Relaxed structures: Sr2Ag2Ge

Films of Sr2Ag2Ge with (010) faces were cut to different thicknesses. Each has the bulk's composition, and bare surfaces. Indices refer to the conventional cell of the ordered crystal (C2/c). The in-plane lattice was held at the bulk's, and all atoms relaxed.

The (010) surface of Sr2Ag2Ge (C2/c), 6.0 Å film, relaxed in r2SCAN:
20
Lattice="8.6767 -0.026 0 -2.5774 9.9187 0 0 0 17.9321" pbc="T T F"
Sr 6.394 3.059 6.469
Sr 4.044 6.821 6.469
Ge 6.508 -0.019 6.948
Ag 3.907 0.758 7.005
Ag -2.146 9.148 7.005
Sr 2.144 3.229 8.032
Sr -0.383 6.677 8.032
Ag 8.214 1.2 8.587
Ag 2.224 8.68 8.587
Ge 5.219 4.94 8.932
Ge 2.169 -0.006 9
Ag -0.826 3.734 9.345
Ag 2.587 6.172 9.345
Sr 5.244 1.704 9.9
Sr 5.194 8.175 9.9
Ag 3.481 4.175 10.927
Ag 6.957 5.704 10.927
Ge 0.881 4.953 10.985
Sr 0.994 1.874 11.464
Sr 0.767 8.031 11.464

The (010) surface of Sr2Ag2Ge (C2/c), 6.0 Å film, relaxed in PBEsol:
20
Lattice="8.5421 0 0 -2.5079 9.8167 0 0 0 17.9321" pbc="T T F"
Sr 6.289 3.066 6.52
Sr 4.016 6.751 6.52
Ge 6.407 0 6.965
Ag 3.862 0.809 6.998
Ag -2.099 9.008 6.998
Sr 2.122 3.231 8.049
Sr -0.358 6.586 8.049
Ag 8.123 1.216 8.565
Ag 2.182 8.601 8.565
Ge 2.136 0 8.926
Ge 5.153 4.908 9.006
Ag -0.835 3.693 9.367
Ag 2.598 6.124 9.367
Sr 5.167 1.678 9.883
Sr 5.139 8.139 9.883
Ag 3.426 4.099 10.934
Ag 6.879 5.717 10.934
Ge 0.882 4.908 10.967
Sr 0.999 1.843 11.412
Sr 0.764 7.974 11.412

The (010) surface of Sr2Ag2Ge (C2/c), 8.9 Å film, relaxed in r2SCAN:
30
Lattice="8.6767 -0.026 0 -2.5774 9.9187 0 0 0 20.9099" pbc="T T F"
Sr 6.458 3.159 6.516
Sr 3.979 6.721 6.516
Ag 3.991 0.706 6.833
Ag -2.23 9.2 6.833
Ge 6.508 -0.019 6.903
Sr 2.261 3.318 8.05
Sr -0.5 6.588 8.05
Ag -0.363 1.492 8.369
Ag 2.124 8.414 8.369
Ge 2.169 -0.006 8.575
Ge 5.219 4.94 9.095
Sr 5.321 1.548 9.641
Sr 5.116 8.332 9.641
Ag -0.762 3.878 9.715
Ag 2.523 6.028 9.715
Ag 3.577 3.865 11.195
Ag 6.861 6.015 11.195
Sr 0.983 1.561 11.269
Sr 0.778 8.345 11.269
Ge 0.881 4.953 11.815
Ge 6.508 -0.019 12.335
Ag 3.975 1.479 12.541
Ag 6.462 8.401 12.541
Sr 6.599 3.305 12.86
Sr 3.838 6.575 12.86
Ge 2.169 -0.006 14.007
Ag 8.329 0.693 14.076
Ag 2.109 9.187 14.076
Sr 2.12 3.172 14.394
Sr -0.359 6.734 14.394

The (010) surface of Sr2Ag2Ge (C2/c), 8.9 Å film, relaxed in PBEsol:
30
Lattice="8.5421 0 0 -2.5079 9.8167 0 0 0 20.9099" pbc="T T F"
Sr 6.321 3.166 6.591
Sr 3.985 6.651 6.591
Ge 6.407 0 6.911
Ag 3.932 0.779 6.854
Ag -2.169 9.037 6.854
Sr 2.213 3.303 8.098
Sr -0.45 6.513 8.098
Ag -0.351 1.446 8.364
Ag 2.114 8.371 8.364
Ge 2.136 0 8.569
Ge 5.153 4.908 9.199
Sr 5.231 1.537 9.657
Ag -0.769 3.818 9.709
Ag 2.532 5.999 9.709
Sr 5.074 8.28 9.657
Ag 3.502 3.818 11.201
Ag 6.803 5.999 11.201
Sr 0.96 1.537 11.253
Sr 0.803 8.28 11.253
Ge 0.882 4.908 11.711
Ge 6.407 0 12.341
Ag 3.92 1.446 12.546
Ag 6.385 8.371 12.546
Sr 6.485 3.303 12.812
Sr 3.821 6.513 12.812
Ge 2.136 0 13.999
Ag 8.204 0.779 14.055
Ag 2.102 9.037 14.055
Sr 2.05 3.166 14.319
Sr -0.287 6.651 14.319
